Relaxed crystal structures

Ta2C (P63mc), relaxed in PBEsol:
{"group": "P6_3mc", "cell": {"a": 3.092, "c": 19.774}, "sites": [["Ta", "2a", 0, 0, 0.0636], ["Ta", "2b", "1/3", "2/3", 0.6877], ["Ta", "2a", 0, 0, 0.3132], ["Ta", "2b", "1/3", "2/3", 0.438], ["C", "2b", "1/3", "2/3", 0.0006], ["C", "2b", "1/3", "2/3", 0.2491]]}

Ta3C (P63/mmc), relaxed in r2SCAN:
{"group": "P6_3/mmc", "cell": {"a": 3.06, "c": 14.917}, "sites": [["Ta", "4f", "1/3", "2/3", 0.0858], ["Ta", "2d", "1/3", "2/3", 0.75], ["C", "2a", 0, 0, 0]]}

Ta2C (R-3m), relaxed in r2SCAN:
{"group": "R-3m", "cell": {"a": 3.107, "c": 59.614}, "sites": [["Ta", "6c", 0, 0, 0.3543], ["Ta", "6c", 0, 0, 0.2708], ["Ta", "6c", 0, 0, 0.1044], ["Ta", "6c", 0, 0, 0.1876], ["C", "3a", 0, 0, 0], ["C", "3b", 0, 0, 0.5], ["C", "6c", 0, 0, 0.4173]]}

Ta2C (P3m1), relaxed in r2SCAN:
{"group": "P3m1", "cell": {"a": 3.107, "c": 19.873}, "sites": [["Ta", "1b", "1/3", "2/3", 0.0609], ["Ta", "1c", "2/3", "1/3", 0.1863], ["Ta", "1a", 0, 0, 0.312], ["Ta", "1c", "2/3", "1/3", 0.4358], ["Ta", "1a", 0, 0, 0.5618], ["Ta", "1c", "2/3", "1/3", 0.6849], ["Ta", "1a", 0, 0, 0.8108], ["Ta", "1c", "2/3", "1/3", 0.9354], ["C", "1a", 0, 0, 0], ["C", "1b", "1/3", "2/3", 0.2507], ["C", "1b", "1/3", "2/3", 0.4988], ["C", "1b", "1/3", "2/3", 0.7481]]}
